Relaxed point defects in ZrHf2Se6 (P-3m1)

Each is one defect in a periodic cell, named by the atoms that it adds and removes. Nearby atoms may have rearranged, and its site needn't be the most stable one. Unless it was free, the lattice is the bulk crystal's, which may come from another functional.

One Se vacancy (Hf14Se41Zr7, charge +2), loosely relaxed in r2SCAN+rVV10:
62
Lattice="7.5271 6.5186 0 9.4088 -3.2593 0 3.7635 0 -18.5984" pbc="T T T"
Zr 7.4 0.004 -18.563
Zr 16.98 3.398 -18.565
Zr 13.246 3.16 -18.547
Zr 9.418 3.26 -18.46
Se 9.431 -1.02 -17.007
Se 11.29 2.06 -16.988
Se 15.099 2.115 -17.014
Se 7.433 2.223 -16.995
Se 18.913 2.233 -17.016
Se 13.096 5.436 -17.02
Se 11.308 -2.155 -13.98
Se 5.644 1.105 -13.982
Se 9.413 1.099 -13.978
Se 13.181 1.085 -13.976
Se 16.948 1.099 -13.976
Se 11.294 4.355 -13.973
Se 15.062 4.36 -13.978
Hf 3.771 0.002 -12.408
Hf 7.525 0.009 -12.414
Hf 11.291 0.007 -12.408
Hf 15.067 0.005 -12.406
Hf 9.412 3.26 -12.41
Hf 13.179 3.257 -12.415
Hf 16.947 3.269 -12.414
Se 5.65 -1.093 -10.872
Se 9.402 -1.084 -10.871
Se 13.174 -1.085 -10.873
Se 7.531 2.171 -10.863
Se 11.294 2.175 -10.869
Se 15.061 2.178 -10.872
Se 9.411 5.43 -10.871
Se 11.292 -2.168 -7.724
Se 5.647 1.091 -7.726
Se 9.407 1.09 -7.718
Se 13.173 1.094 -7.728
Se 7.526 4.35 -7.723
Se 15.055 4.345 -7.727
Se 11.294 4.351 -7.727
Hf 3.763 -0.002 -6.186
Hf 7.518 -0.009 -6.183
Hf 11.289 0.001 -6.185
Hf 5.638 3.259 -6.191
Hf 9.41 3.263 -6.185
Hf 13.169 3.259 -6.186
Hf 16.936 3.26 -6.184
Se 5.637 -1.098 -4.613
Se 9.405 -1.092 -4.623
Se 3.759 2.163 -4.614
Se 7.522 2.166 -4.625
Se 11.284 2.165 -4.617
Se 15.048 2.165 -4.615
Se 9.407 5.43 -4.617
Se 1.84 1.124 -1.557
Se 13.279 1.14 -1.615
Se 5.552 1.166 -1.635
Se 7.522 4.239 -1.635
Se 11.288 4.35 -1.555
Se 7.582 -2.123 -1.544
Se 9.408 1.032 -1.533
Zr 7.295 0.136 -0.168
Zr 11.514 0.122 -0.166
Zr 7.528 6.273 -0.181

One Se vacancy (Hf14Se41Zr7, charge +1, atomic moments summing to 0.6 μB), loosely relaxed in r2SCAN+rVV10:
62
Lattice="7.5271 6.5186 0 9.4088 -3.2593 0 3.7635 0 -18.5984" pbc="T T T"
Zr 13.255 3.146 -18.557
Zr 16.979 3.383 -18.574
Zr 7.394 0.004 -18.549
Zr 9.409 3.266 -18.479
Se 9.453 -1.025 -17.012
Se 11.298 2.076 -16.992
Se 15.12 2.132 -17.002
Se 7.455 2.229 -16.991
Se 18.924 2.254 -17.017
Se 13.101 5.429 -17.003
Se 11.306 -2.155 -13.961
Se 5.646 1.105 -13.965
Se 9.418 1.101 -13.956
Se 13.184 1.088 -13.964
Se 16.949 1.099 -13.957
Se 11.299 4.357 -13.956
Se 15.064 4.36 -13.963
Hf 3.771 0.003 -12.399
Hf 7.528 0.008 -12.407
Hf 11.297 0.008 -12.398
Hf 15.066 0.007 -12.398
Hf 9.415 3.265 -12.4
Hf 13.181 3.259 -12.408
Hf 16.945 3.267 -12.406
Se 5.651 -1.091 -10.86
Se 9.407 -1.084 -10.861
Se 13.178 -1.085 -10.857
Se 7.531 2.172 -10.854
Se 11.297 2.176 -10.856
Se 15.06 2.177 -10.857
Se 9.412 5.434 -10.856
Se 11.29 -2.169 -7.738
Se 5.644 1.089 -7.741
Se 9.404 1.089 -7.738
Se 13.17 1.092 -7.739
Se 7.524 4.349 -7.737
Se 11.29 4.349 -7.739
Se 15.05 4.345 -7.74
Hf 3.761 -0.002 -6.194
Hf 7.519 -0.008 -6.195
Hf 11.284 0.002 -6.194
Hf 5.638 3.257 -6.199
Hf 9.406 3.259 -6.195
Hf 13.166 3.258 -6.192
Hf 16.934 3.26 -6.195
Se 5.637 -1.098 -4.632
Se 9.401 -1.094 -4.64
Se 3.754 2.162 -4.635
Se 7.519 2.16 -4.645
Se 11.279 2.165 -4.633
Se 15.049 2.165 -4.638
Se 9.403 5.426 -4.636
Se 5.533 1.146 -1.631
Se 13.253 1.137 -1.627
Se 7.524 4.239 -1.632
Se 11.277 4.357 -1.561
Se 7.583 -2.128 -1.545
Se 9.401 1.003 -1.537
Se 1.818 1.136 -1.541
Zr 7.295 0.146 -0.162
Zr 11.507 0.135 -0.153
Zr 7.543 6.266 -0.168

One Hf vacancy (Hf13Se42Zr7, charge -2), loosely relaxed in r2SCAN+rVV10:
62
Lattice="7.5271 6.5186 0 9.4088 -3.2593 0 3.7635 0 -18.5984" pbc="T T T"
Zr 3.763 0.001 -18.553
Zr 15.057 -0.001 -18.563
Zr 13.172 3.26 -18.555
Zr 16.94 3.266 -18.56
Zr 7.529 0.003 -18.549
Zr 11.29 -0.001 -18.545
Zr 9.41 3.258 -18.549
Se 9.407 -1.098 -16.978
Se 13.175 -1.092 -16.981
Se 7.512 2.165 -16.982
Se 11.285 2.171 -16.977
Se 15.052 2.168 -16.99
Se 18.811 2.168 -16.982
Se 13.167 5.426 -16.981
Se 11.185 -2.114 -14.002
Se 5.747 1.119 -13.978
Se 16.938 1.087 -13.969
Se 15.079 4.359 -13.954
Se 9.398 1.124 -13.929
Se 13.183 1.074 -13.949
Se 11.303 4.366 -13.933
Hf 11.35 -0.114 -12.386
Hf 14.998 -0.06 -12.4
Hf 7.465 0.038 -12.413
Hf 17.018 3.217 -12.39
Hf 9.482 3.32 -12.409
Hf 13.118 3.368 -12.424
Se 13.171 -1.112 -10.892
Se 15.072 2.14 -10.885
Se 11.288 2.174 -10.857
Se 5.75 -1.141 -10.825
Se 9.397 -1.105 -10.846
Se 7.542 2.171 -10.842
Se 9.332 5.399 -10.835
Se 11.294 -2.167 -7.782
Se 5.652 1.092 -7.783
Se 9.413 1.09 -7.775
Se 13.179 1.092 -7.783
Se 7.534 4.351 -7.775
Se 11.291 4.351 -7.781
Se 15.062 4.352 -7.775
Hf 3.766 0.001 -6.243
Hf 7.526 -0.003 -6.235
Hf 11.296 -0.001 -6.238
Hf 5.645 3.258 -6.241
Hf 9.409 3.259 -6.234
Hf 13.174 3.261 -6.243
Hf 16.94 3.255 -6.238
Se 5.641 -1.092 -4.677
Se 9.412 -1.093 -4.679
Se 3.763 2.163 -4.676
Se 7.524 2.166 -4.676
Se 11.293 2.168 -4.679
Se 15.051 2.165 -4.681
Se 9.414 5.427 -4.676
Se 7.534 -2.164 -1.553
Se 1.884 1.087 -1.554
Se 13.181 1.094 -1.552
Se 7.53 4.355 -1.551
Se 11.29 4.352 -1.552
Se 5.652 1.092 -1.546
Se 9.408 1.09 -1.55

One Hf vacancy (Hf13Se42Zr7, charge -1, atomic moments summing to 1.9 μB), relaxed in r2SCAN+rVV10:
62
Lattice="7.5271 6.5186 0 9.4088 -3.2593 0 3.7635 0 -18.5984" pbc="T T T"
Zr 15.048 -0.002 -18.553
Zr 16.938 3.26 -18.552
Zr 3.758 0 -18.548
Zr 7.522 -0.004 -18.547
Zr 11.286 -0.002 -18.546
Zr 9.407 3.261 -18.545
Zr 13.169 3.26 -18.548
Se 9.404 -1.098 -16.971
Se 13.165 -1.096 -16.974
Se 7.511 2.16 -16.972
Se 11.282 2.169 -16.967
Se 15.049 2.165 -16.983
Se 18.809 2.164 -16.968
Se 13.16 5.425 -16.967
Se 11.188 -2.106 -14.006
Se 9.371 1.122 -13.957
Se 13.185 1.137 -13.963
Se 16.957 1.075 -13.986
Se 5.629 1.079 -13.888
Se 15.046 4.364 -13.939
Se 11.293 4.468 -13.763
Hf 11.295 -0.043 -12.465
Hf 16.986 3.241 -12.454
Hf 7.485 0.015 -12.352
Hf 15.034 -0.022 -12.439
Hf 9.439 3.28 -12.377
Hf 13.176 3.309 -12.345
Se 13.178 -1.219 -11.071
Se 9.429 -1.106 -10.87
Se 15.098 2.136 -10.858
Se 9.449 5.442 -10.941
Se 5.751 -1.15 -10.811
Se 11.286 2.125 -10.846
Se 7.516 2.186 -10.828
Se 11.302 -2.167 -7.793
Se 5.655 1.095 -7.794
Se 9.417 1.091 -7.779
Se 13.184 1.089 -7.795
Se 7.542 4.356 -7.789
Se 11.299 4.354 -7.785
Se 15.065 4.354 -7.783
Hf 3.773 0.002 -6.244
Hf 7.527 0.001 -6.24
Hf 11.3 -0.001 -6.243
Hf 5.652 3.257 -6.245
Hf 9.416 3.26 -6.239
Hf 13.18 3.257 -6.245
Hf 16.945 3.26 -6.241
Se 5.646 -1.095 -4.684
Se 9.414 -1.088 -4.688
Se 3.771 2.168 -4.685
Se 7.529 2.17 -4.683
Se 11.297 2.167 -4.686
Se 15.06 2.166 -4.689
Se 9.417 5.43 -4.685
Se 7.531 -2.166 -1.544
Se 1.88 1.086 -1.541
Se 5.644 1.091 -1.533
Se 9.406 1.092 -1.539
Se 13.174 1.088 -1.539
Se 7.526 4.349 -1.538
Se 11.291 4.346 -1.539

One Zr vacancy (Hf14Se42Zr6, charge -2), relaxed in r2SCAN+rVV10:
62
Lattice="7.5271 6.5186 0 9.4088 -3.2593 0 3.7635 0 -18.5984" pbc="T T T"
Zr 11.329 -0.108 -18.579
Zr 14.995 -0.045 -18.581
Zr 17.005 3.208 -18.576
Se 13.159 -1.102 -17.058
Se 9.387 -1.108 -17.01
Se 15.065 2.146 -17.018
Se 7.533 2.174 -16.998
Se 11.289 2.202 -17.038
Se 18.757 2.15 -17.016
Se 13.282 5.391 -16.987
Se 11.292 -2.167 -13.978
Se 5.651 1.094 -13.975
Se 9.413 1.094 -13.972
Se 13.177 1.089 -13.979
Se 16.944 1.096 -13.975
Se 11.293 4.352 -13.977
Se 15.055 4.355 -13.976
Hf 3.763 0.002 -12.44
Hf 7.527 -0.002 -12.434
Hf 11.292 -0.001 -12.437
Hf 15.057 0.004 -12.438
Hf 9.407 3.262 -12.433
Hf 13.174 3.258 -12.44
Hf 16.934 3.259 -12.437
Se 5.642 -1.093 -10.877
Se 9.41 -1.091 -10.872
Se 13.173 -1.092 -10.876
Se 7.525 2.167 -10.873
Se 11.289 2.168 -10.876
Se 15.052 2.168 -10.873
Se 9.408 5.43 -10.873
Se 11.291 -2.168 -7.732
Se 5.648 1.093 -7.731
Se 9.411 1.094 -7.729
Se 13.175 1.094 -7.731
Se 7.527 4.353 -7.727
Se 11.29 4.352 -7.731
Se 15.057 4.354 -7.727
Hf 3.765 0.003 -6.167
Hf 7.527 0.004 -6.164
Hf 11.292 -0.001 -6.171
Hf 5.643 3.258 -6.166
Hf 9.409 3.262 -6.167
Hf 13.173 3.263 -6.17
Hf 16.937 3.261 -6.165
Se 5.645 -1.094 -4.629
Se 9.407 -1.09 -4.627
Se 3.756 2.165 -4.63
Se 7.523 2.173 -4.626
Se 11.287 2.167 -4.632
Se 15.05 2.167 -4.63
Se 9.407 5.428 -4.627
Se 7.419 -2.118 -1.614
Se 1.944 1.122 -1.591
Se 5.635 1.125 -1.585
Se 9.413 1.072 -1.569
Se 13.168 1.095 -1.607
Se 11.315 4.379 -1.598
Se 7.538 4.373 -1.546
Zr 3.693 0.062 -0.031
Zr 5.702 3.315 -0.022
Zr 9.372 3.383 -0.027

One Zr vacancy (Hf14Se42Zr6, charge -1, atomic moments summing to 1.9 μB), loosely relaxed in r2SCAN+rVV10:
62
Lattice="7.5271 6.5186 0 9.4088 -3.2593 0 3.7635 0 -18.5984" pbc="T T T"
Zr 9.45 3.288 -18.569
Zr 7.47 0.013 -18.547
Zr 13.169 3.32 -18.526
Se 13.17 -1.263 -17.247
Se 18.874 2.201 -17.111
Se 9.432 -1.092 -17.031
Se 11.285 2.11 -17.01
Se 15.101 2.144 -17.026
Se 7.51 2.198 -17.005
Se 13.274 5.377 -16.949
Se 11.302 -2.163 -13.992
Se 5.653 1.099 -13.992
Se 9.415 1.096 -13.988
Se 13.182 1.087 -13.995
Se 16.956 1.099 -13.992
Se 11.296 4.353 -13.989
Se 15.062 4.36 -13.985
Hf 3.772 0 -12.446
Hf 7.531 0.007 -12.443
Hf 11.292 0.005 -12.446
Hf 15.064 0.004 -12.447
Hf 9.416 3.258 -12.442
Hf 13.178 3.259 -12.449
Hf 16.943 3.262 -12.445
Se 5.65 -1.093 -10.888
Se 9.412 -1.089 -10.888
Se 13.177 -1.086 -10.895
Se 7.529 2.174 -10.883
Se 11.297 2.171 -10.885
Se 15.058 2.171 -10.89
Se 9.415 5.429 -10.888
Se 11.285 -2.168 -7.717
Se 5.641 1.092 -7.714
Se 9.402 1.092 -7.717
Se 13.171 1.09 -7.72
Se 7.521 4.35 -7.713
Se 11.288 4.351 -7.715
Se 15.052 4.355 -7.717
Hf 3.756 0.001 -6.16
Hf 7.52 0.003 -6.156
Hf 11.285 0.002 -6.163
Hf 5.637 3.259 -6.157
Hf 9.405 3.26 -6.159
Hf 13.171 3.258 -6.162
Hf 16.929 3.262 -6.158
Se 5.637 -1.096 -4.618
Se 9.403 -1.091 -4.616
Se 3.746 2.163 -4.612
Se 7.518 2.174 -4.609
Se 11.284 2.167 -4.62
Se 15.047 2.164 -4.612
Se 9.398 5.426 -4.611
Se 7.428 -2.107 -1.656
Se 5.601 1.123 -1.581
Se 13.19 1.074 -1.596
Se 9.415 1.158 -1.594
Se 11.268 4.365 -1.572
Se 1.825 1.067 -1.496
Se 7.53 4.529 -1.361
Zr 7.531 -0.05 -0.078
Zr 13.23 3.261 -0.056
Zr 11.25 -0.021 -0.036

One interstitial Se atom (Hf14Se43Zr7, charge -2), relaxed in r2SCAN+rVV10:
64
Lattice="7.5271 6.5186 0 9.4088 -3.2593 0 3.7635 0 -18.5984" pbc="T T T"
Se 13.176 -1.089 -17.054
Se 7.517 2.178 -17.055
Se 15.057 2.184 -17.054
Se 13.181 5.442 -17.054
Se 9.413 -1.082 -17.049
Se 11.296 2.174 -17.039
Se 18.811 2.172 -17.05
Se 13.281 0.948 -14.156
Se 9.188 1.102 -14.158
Se 11.332 -2.283 -14.084
Se 16.807 1.097 -14.065
Se 11.393 4.518 -14.144
Se 5.646 1.087 -13.971
Se 15.093 4.457 -14.041
Hf 11.177 0.036 -12.877
Hf 13.177 3.189 -12.767
Hf 9.473 3.359 -12.823
Hf 16.91 3.278 -12.536
Hf 15.048 -0.081 -12.259
Hf 3.839 0.088 -12.238
Hf 7.383 0.076 -12.21
Se 11.276 2.153 -11.242
Se 9.409 -1.094 -11.014
Se 12.656 -0.815 -10.981
Se 8.04 2.359 -10.967
Se 9.399 5.418 -10.997
Se 15.066 2.151 -10.945
Se 13.163 4.955 -10.949
Se 5.585 1.264 -10.506
Se 11.319 -2.204 -7.652
Se 13.204 1.065 -7.662
Se 7.524 4.314 -7.656
Se 11.298 4.341 -7.651
Se 15.072 4.346 -7.653
Se 9.409 1.053 -7.649
Se 5.668 1.056 -7.485
Hf 11.316 -0.018 -6.121
Hf 9.419 3.231 -6.117
Hf 13.184 3.243 -6.121
Hf 16.946 3.236 -6.127
Hf 5.659 3.259 -6.052
Hf 3.762 -0.033 -6.044
Hf 7.559 -0.034 -6.038
Se 11.305 2.146 -4.572
Se 5.658 -1.146 -4.525
Se 9.454 -1.131 -4.548
Se 3.756 2.159 -4.532
Se 7.561 2.158 -4.526
Se 15.067 2.169 -4.546
Se 9.397 5.39 -4.55
Se 7.532 -2.159 -1.605
Se 1.88 1.094 -1.602
Se 5.65 1.098 -1.608
Se 9.403 1.1 -1.607
Se 13.175 1.097 -1.602
Se 7.525 4.351 -1.6
Se 11.29 4.352 -1.609
Zr 3.773 0.001 -0.026
Zr 7.527 0.003 -0.017
Zr 11.287 0.006 -0.027
Zr 5.643 3.258 -0.014
Zr 9.41 3.266 -0.022
Zr 13.174 3.266 -0.021
Zr 16.934 3.257 -0.023

One interstitial Hf atom (Hf15Se42Zr7, charge +4), relaxed in r2SCAN+rVV10:
64
Lattice="7.5271 6.5186 0 9.4088 -3.2593 0 3.7635 0 -18.5984" pbc="T T T"
Se 9.394 -1.085 -17.069
Se 13.176 -1.122 -17.059
Se 11.305 2.149 -17.066
Se 7.535 2.184 -17.061
Se 15.05 2.179 -17.082
Se 18.85 2.202 -17.067
Se 13.132 5.445 -17.067
Hf 3.764 0.002 -15.506
Se 11.329 -2.181 -13.893
Se 5.611 1.064 -13.899
Se 9.41 1.085 -13.91
Se 13.161 1.117 -13.913
Se 16.917 1.086 -13.917
Se 11.281 4.389 -13.898
Se 15.067 4.351 -13.913
Hf 7.611 -0.065 -12.311
Hf 11.3 0.109 -12.311
Hf 15.023 0.052 -12.336
Hf 9.302 3.217 -12.317
Hf 16.902 3.216 -12.328
Hf 13.227 3.263 -12.319
Hf 3.763 0.003 -12.097
Se 5.685 -1.109 -10.754
Se 9.453 -1.121 -10.809
Se 13.162 -1.039 -10.759
Se 7.463 2.141 -10.815
Se 11.281 2.233 -10.808
Se 15.047 2.162 -10.772
Se 9.364 5.398 -10.762
Se 11.297 -2.166 -7.737
Se 5.645 1.093 -7.74
Se 9.407 1.091 -7.741
Se 13.177 1.095 -7.74
Se 7.529 4.347 -7.743
Se 11.294 4.358 -7.732
Se 15.053 4.354 -7.748
Hf 3.766 0.003 -6.184
Hf 7.523 -0.001 -6.193
Hf 11.287 0.004 -6.193
Hf 5.643 3.259 -6.192
Hf 9.413 3.257 -6.189
Hf 13.173 3.261 -6.19
Hf 16.932 3.26 -6.2
Se 5.642 -1.093 -4.63
Se 9.404 -1.095 -4.649
Se 3.758 2.171 -4.63
Se 7.521 2.167 -4.64
Se 11.29 2.168 -4.637
Se 15.052 2.166 -4.642
Se 9.402 5.429 -4.645
Se 7.494 -2.142 -1.696
Se 1.927 1.121 -1.689
Se 5.652 1.098 -1.665
Se 7.533 4.309 -1.685
Se 9.415 1.038 -1.643
Se 13.233 1.118 -1.626
Se 11.251 4.39 -1.639
Zr 16.937 3.267 -0.313
Zr 3.791 0.048 -0.08
Zr 7.476 0.002 -0.093
Zr 11.389 0.043 -0.101
Zr 5.673 3.209 -0.069
Zr 9.397 3.161 -0.111
Zr 13.091 3.331 -0.108

One interstitial Hf atom (Hf15Se42Zr7, charge +2), relaxed in r2SCAN+rVV10:
64
Lattice="7.5271 6.5186 0 9.4088 -3.2593 0 3.7635 0 -18.5984" pbc="T T T"
Se 9.395 -1.081 -17.025
Se 13.152 -1.063 -16.994
Se 7.525 2.174 -17.024
Se 11.275 2.166 -17.012
Se 15.069 2.16 -17.049
Se 18.792 2.164 -16.996
Se 13.175 5.386 -16.992
Hf 3.768 0.005 -15.52
Se 11.295 -2.129 -13.956
Se 5.668 1.098 -13.958
Se 13.189 1.109 -13.956
Se 11.307 4.34 -13.951
Se 9.403 1.1 -13.93
Se 16.926 1.094 -13.941
Se 15.069 4.352 -13.945
Hf 15.018 0.049 -12.367
Hf 11.325 0.094 -12.368
Hf 16.927 3.226 -12.369
Hf 13.212 3.28 -12.369
Hf 7.596 -0.061 -12.348
Hf 3.775 0.012 -12.27
Hf 9.325 3.228 -12.347
Se 9.462 -1.101 -10.852
Se 5.671 -1.086 -10.805
Se 13.178 -1.062 -10.804
Se 7.483 2.151 -10.846
Se 11.296 2.22 -10.843
Se 15.061 2.18 -10.824
Se 9.406 5.424 -10.834
Se 5.648 1.094 -7.754
Se 13.174 1.095 -7.753
Se 11.29 -2.168 -7.749
Se 9.409 1.091 -7.75
Se 7.529 4.35 -7.746
Se 11.291 4.353 -7.747
Se 15.056 4.353 -7.749
Hf 3.766 0.005 -6.2
Hf 7.522 0 -6.198
Hf 11.292 0.002 -6.201
Hf 5.641 3.257 -6.199
Hf 9.409 3.257 -6.195
Hf 13.172 3.259 -6.198
Hf 16.932 3.259 -6.195
Se 9.406 -1.089 -4.652
Se 7.52 2.166 -4.65
Se 15.048 2.163 -4.65
Se 9.408 5.428 -4.65
Se 5.637 -1.094 -4.649
Se 3.757 2.168 -4.645
Se 11.288 2.167 -4.645
Se 7.502 -2.174 -1.64
Se 1.88 1.095 -1.606
Se 5.637 1.071 -1.612
Se 9.395 1.051 -1.599
Se 13.215 1.114 -1.594
Se 7.506 4.33 -1.628
Se 11.238 4.368 -1.588
Zr 11.375 0.038 -0.073
Zr 13.105 3.335 -0.064
Zr 16.926 3.263 -0.113
Zr 3.769 0.046 -0.039
Zr 7.496 -0.02 -0.032
Zr 5.681 3.205 -0.036
Zr 9.373 3.177 -0.04

One interstitial Hf atom (Hf15Se42Zr7, charge +3, atomic moments summing to 0.6 μB), relaxed in r2SCAN+rVV10:
64
Lattice="7.5271 6.5186 0 9.4088 -3.2593 0 3.7635 0 -18.5984" pbc="T T T"
Se 15.064 2.165 -17.065
Se 9.397 -1.076 -17.041
Se 13.16 -1.09 -17.023
Se 7.526 2.175 -17.045
Se 11.288 2.157 -17.036
Se 18.819 2.184 -17.03
Se 13.152 5.405 -17.03
Hf 3.77 0.005 -15.531
Se 11.323 -2.16 -13.914
Se 5.633 1.084 -13.919
Se 9.406 1.1 -13.913
Se 13.179 1.114 -13.927
Se 16.933 1.095 -13.937
Se 15.075 4.345 -13.929
Se 11.293 4.37 -13.925
Hf 15.037 0.06 -12.352
Hf 7.605 -0.068 -12.331
Hf 11.309 0.106 -12.335
Hf 9.317 3.234 -12.33
Hf 16.919 3.219 -12.346
Hf 13.22 3.276 -12.344
Hf 3.77 -0.001 -12.166
Se 5.683 -1.1 -10.771
Se 9.457 -1.113 -10.828
Se 13.177 -1.047 -10.792
Se 7.484 2.141 -10.833
Se 11.288 2.232 -10.823
Se 15.052 2.181 -10.795
Se 9.384 5.412 -10.782
Se 13.175 1.095 -7.753
Se 7.526 4.348 -7.751
Se 15.055 4.353 -7.751
Se 11.289 -2.167 -7.745
Se 5.644 1.095 -7.75
Se 9.408 1.09 -7.746
Se 11.291 4.353 -7.74
Hf 3.764 0.005 -6.195
Hf 7.52 0 -6.198
Hf 11.292 0.003 -6.199
Hf 5.64 3.26 -6.197
Hf 9.406 3.258 -6.194
Hf 13.172 3.259 -6.196
Hf 16.931 3.255 -6.199
Se 9.404 -1.093 -4.657
Se 5.637 -1.095 -4.645
Se 3.758 2.169 -4.641
Se 7.517 2.166 -4.648
Se 11.286 2.169 -4.646
Se 15.048 2.164 -4.647
Se 9.404 5.428 -4.649
Se 7.493 -2.161 -1.67
Se 7.516 4.318 -1.654
Se 9.401 1.043 -1.627
Se 1.903 1.106 -1.648
Se 5.641 1.077 -1.635
Se 13.219 1.12 -1.604
Se 11.238 4.373 -1.618
Zr 16.932 3.268 -0.218
Zr 3.779 0.04 -0.06
Zr 7.489 -0.008 -0.06
Zr 11.378 0.04 -0.091
Zr 5.676 3.205 -0.05
Zr 9.387 3.161 -0.075
Zr 13.094 3.343 -0.083

One interstitial Zr atom (Hf14Se42Zr8, charge +4), relaxed in r2SCAN+rVV10:
64
Lattice="7.5271 6.5186 0 9.4088 -3.2593 0 3.7635 0 -18.5984" pbc="T T T"
Se 9.396 -1.087 -17.093
Se 13.174 -1.106 -17.085
Se 7.532 2.183 -17.081
Se 11.305 2.151 -17.086
Se 15.051 2.181 -17.1
Se 18.835 2.194 -17.093
Se 13.146 5.435 -17.094
Zr 3.765 0.002 -15.506
Se 11.316 -2.175 -13.867
Se 5.626 1.071 -13.872
Se 9.41 1.083 -13.89
Se 13.161 1.116 -13.89
Se 16.92 1.087 -13.895
Se 11.282 4.374 -13.87
Se 15.066 4.353 -13.892
Hf 7.612 -0.064 -12.287
Hf 11.297 0.106 -12.289
Hf 15.026 0.053 -12.315
Hf 9.302 3.214 -12.293
Hf 16.899 3.218 -12.306
Hf 13.228 3.261 -12.297
Hf 3.763 0.004 -12.09
Se 9.452 -1.122 -10.783
Se 7.463 2.142 -10.79
Se 11.282 2.23 -10.786
Se 5.681 -1.107 -10.736
Se 13.163 -1.042 -10.742
Se 15.046 2.161 -10.748
Se 9.368 5.4 -10.746
Se 11.298 -2.166 -7.736
Se 5.645 1.093 -7.739
Se 9.406 1.091 -7.74
Se 13.177 1.095 -7.739
Se 7.53 4.347 -7.743
Se 11.294 4.359 -7.731
Se 15.052 4.355 -7.749
Hf 3.766 0.003 -6.183
Hf 7.523 -0.001 -6.194
Hf 11.287 0.005 -6.194
Hf 5.643 3.259 -6.193
Hf 9.414 3.256 -6.19
Hf 13.173 3.262 -6.191
Hf 16.932 3.261 -6.203
Se 9.405 -1.095 -4.651
Se 5.644 -1.094 -4.632
Se 3.757 2.172 -4.632
Se 7.52 2.168 -4.643
Se 11.291 2.168 -4.64
Se 15.053 2.167 -4.645
Se 9.401 5.429 -4.648
Se 7.499 -2.142 -1.712
Se 9.415 1.038 -1.667
Se 1.922 1.119 -1.703
Se 5.651 1.1 -1.69
Se 13.233 1.115 -1.65
Se 7.532 4.314 -1.699
Se 11.251 4.39 -1.662
Zr 16.936 3.267 -0.316
Zr 3.794 0.048 -0.102
Zr 7.475 0.006 -0.116
Zr 11.387 0.046 -0.123
Zr 5.671 3.208 -0.089
Zr 9.401 3.159 -0.133
Zr 13.091 3.328 -0.133

One interstitial Zr atom (Hf14Se42Zr8, charge +3, atomic moments summing to 0.7 μB), relaxed in r2SCAN+rVV10:
64
Lattice="7.5271 6.5186 0 9.4088 -3.2593 0 3.7635 0 -18.5984" pbc="T T T"
Se 9.393 -1.084 -17.073
Se 13.164 -1.064 -17.051
Se 7.53 2.179 -17.068
Se 11.295 2.159 -17.07
Se 15.064 2.167 -17.093
Se 18.796 2.177 -17.055
Se 13.18 5.402 -17.05
Zr 3.769 0.005 -15.529
Se 11.296 -2.156 -13.894
Se 5.651 1.089 -13.897
Se 9.407 1.095 -13.894
Se 13.171 1.109 -13.903
Se 16.928 1.088 -13.914
Se 11.289 4.348 -13.896
Se 15.072 4.353 -13.901
Hf 7.601 -0.058 -12.302
Hf 11.303 0.094 -12.311
Hf 15.031 0.053 -12.328
Hf 9.313 3.227 -12.305
Hf 16.914 3.214 -12.324
Hf 13.22 3.269 -12.319
Hf 3.764 0.002 -12.174
Se 5.671 -1.098 -10.761
Se 9.447 -1.121 -10.804
Se 13.172 -1.056 -10.771
Se 7.477 2.148 -10.801
Se 11.286 2.222 -10.804
Se 15.051 2.171 -10.769
Se 9.388 5.412 -10.769
Se 11.291 -2.167 -7.743
Se 5.645 1.093 -7.746
Se 9.408 1.092 -7.745
Se 13.173 1.095 -7.748
Se 7.528 4.349 -7.746
Se 11.292 4.354 -7.74
Se 15.054 4.353 -7.749
Hf 3.764 0.004 -6.193
Hf 7.523 -0.001 -6.197
Hf 11.289 0.003 -6.199
Hf 5.641 3.26 -6.197
Hf 9.409 3.259 -6.193
Hf 13.172 3.26 -6.195
Hf 16.931 3.258 -6.199
Se 9.405 -1.093 -4.653
Se 5.639 -1.094 -4.645
Se 3.757 2.17 -4.642
Se 7.519 2.166 -4.65
Se 11.288 2.167 -4.644
Se 15.049 2.165 -4.648
Se 9.403 5.429 -4.649
Se 7.511 -2.166 -1.684
Se 1.897 1.105 -1.667
Se 5.644 1.088 -1.657
Se 7.521 4.331 -1.671
Se 9.405 1.053 -1.642
Se 13.223 1.115 -1.636
Se 11.251 4.384 -1.645
Zr 16.939 3.266 -0.203
Zr 3.778 0.046 -0.084
Zr 7.487 -0.011 -0.088
Zr 11.382 0.039 -0.116
Zr 5.679 3.215 -0.075
Zr 9.394 3.177 -0.102
Zr 13.1 3.334 -0.117
